Relaxed structures: TiMoCu

Superlattices of TiMoCu and TiTaCu were built with (100) interfaces. Each has n planes of Mo and then n of Ta, and n was varied. Indices refer to the conventional cell of the ordered crystal (P4/nmm). Each stands free: its atoms and lattice relaxed, so the two kinds of layer share one in-plane lattice. The two pure crystals are given unstrained, in the same structure.

TiMoCu (P4/nmm), relaxed in PBEsol:
{"group": "P4/nmm", "origin": 2, "cell": {"a": 3.119, "c": 8.75}, "sites": [["Cu", "2c", 0.25, 0.25, 0.0716], ["Mo", "2c", 0.25, 0.25, 0.4135], ["Ti", "2c", 0.25, 0.25, 0.7677]]}

TiMoCu (P4/nmm), relaxed in r2SCAN+SOC:
{"group": "P4/nmm", "origin": 2, "cell": {"a": 3.139, "c": 8.821}, "sites": [["Cu", "2c", 0.25, 0.25, 0.0715], ["Mo", "2c", 0.25, 0.25, 0.4139], ["Ti", "2c", 0.25, 0.25, 0.7678]]}

TiMoCu (P4/nmm), relaxed in HSE06:
{"group": "P4/nmm", "origin": 2, "cell": {"a": 3.134, "c": 8.85}, "sites": [["Cu", "2c", 0.25, 0.25, 0.0722], ["Mo", "2c", 0.25, 0.25, 0.4148], ["Ti", "2c", 0.25, 0.25, 0.7647]]}

Ti2TaMoCu2 (P4mm), 1 + 1 superlattice, relaxed in PBEsol:
{"group": "P4mm", "cell": {"a": 3.151, "c": 8.846}, "sites": [["Cu", "1a", 0, 0, 0.9321], ["Cu", "1b", 0.5, 0.5, 0.0731], ["Mo", "1b", 0.5, 0.5, 0.405], ["Ta", "1a", 0, 0, 0.5818], ["Ti", "1a", 0, 0, 0.2341], ["Ti", "1b", 0.5, 0.5, 0.774]]}

Ti2TaMoCu2 (P4mm), 1 + 1 superlattice, relaxed in r2SCAN+SOC:
{"group": "P4mm", "cell": {"a": 3.17, "c": 8.922}, "sites": [["Cu", "1a", 0, 0, 0.9323], ["Cu", "1b", 0.5, 0.5, 0.0731], ["Mo", "1b", 0.5, 0.5, 0.4049], ["Ta", "1a", 0, 0, 0.581], ["Ti", "1a", 0, 0, 0.2342], ["Ti", "1b", 0.5, 0.5, 0.7744]]}

Ti2TaMoCu2 (P4mm), 1 + 1 superlattice, relaxed in HSE06:
{"group": "P4mm", "cell": {"a": 3.171, "c": 8.976}, "sites": [["Cu", "1a", 0, 0, 0.9319], ["Cu", "1b", 0.5, 0.5, 0.0742], ["Mo", "1b", 0.5, 0.5, 0.4043], ["Ta", "1a", 0, 0, 0.5793], ["Ti", "1a", 0, 0, 0.2377], ["Ti", "1b", 0.5, 0.5, 0.7724]]}

Ti2TaMoCu2 (P21/m), 2 + 2 superlattice, relaxed in PBEsol:
{"group": "P2_1/m", "cell": {"a": 6.342, "b": 3.15, "c": 8.807, "beta": 91.14}, "sites": [["Cu", "2e", 0.1285, 0.75, 0.0687], ["Cu", "2e", 0.3747, 0.25, 0.9267], ["Mo", "2e", 0.1245, 0.75, 0.4086], ["Ta", "2e", 0.3656, 0.25, 0.5851], ["Ti", "2e", 0.1124, 0.75, 0.7701], ["Ti", "2e", 0.3765, 0.25, 0.2294]]}

Ti2TaMoCu2 (P21/m), 2 + 2 superlattice, relaxed in r2SCAN+SOC:
{"group": "P2_1/m", "cell": {"a": 6.389, "b": 3.168, "c": 8.878, "beta": 91.3}, "sites": [["Cu", "2e", 0.129, 0.75, 0.0684], ["Cu", "2e", 0.3747, 0.25, 0.9265], ["Mo", "2e", 0.1247, 0.75, 0.4085], ["Ta", "2e", 0.3642, 0.25, 0.5844], ["Ti", "2e", 0.1114, 0.75, 0.7706], ["Ti", "2e", 0.3772, 0.25, 0.229]]}

Ti2TaMoCu2 (P21/m), 2 + 2 superlattice, relaxed in HSE06:
{"group": "P2_1/m", "cell": {"a": 6.401, "b": 3.173, "c": 8.912, "beta": 91.41}, "sites": [["Cu", "2e", 0.1294, 0.75, 0.0689], ["Cu", "2e", 0.3747, 0.25, 0.9252], ["Mo", "2e", 0.1242, 0.75, 0.4084], ["Ta", "2e", 0.3629, 0.25, 0.5829], ["Ti", "2e", 0.1092, 0.75, 0.7675], ["Ti", "2e", 0.3766, 0.25, 0.232]]}

TiTaCu (P4/nmm), relaxed in PBEsol:
{"group": "P4/nmm", "origin": 2, "cell": {"a": 3.183, "c": 8.964}, "sites": [["Cu", "2c", 0.25, 0.25, 0.0699], ["Ta", "2c", 0.25, 0.25, 0.4083], ["Ti", "2c", 0.25, 0.25, 0.775]]}

TiTaCu (P4/nmm), relaxed in r2SCAN+SOC:
{"group": "P4/nmm", "origin": 2, "cell": {"a": 3.199, "c": 9.06}, "sites": [["Cu", "2c", 0.25, 0.25, 0.0698], ["Ta", "2c", 0.25, 0.25, 0.4084], ["Ti", "2c", 0.25, 0.25, 0.7759]]}

TiTaCu (P4/nmm), relaxed in HSE06:
{"group": "P4/nmm", "origin": 2, "cell": {"a": 3.209, "c": 9.101}, "sites": [["Cu", "2c", 0.25, 0.25, 0.0701], ["Ta", "2c", 0.25, 0.25, 0.4083], ["Ti", "2c", 0.25, 0.25, 0.7736]]}
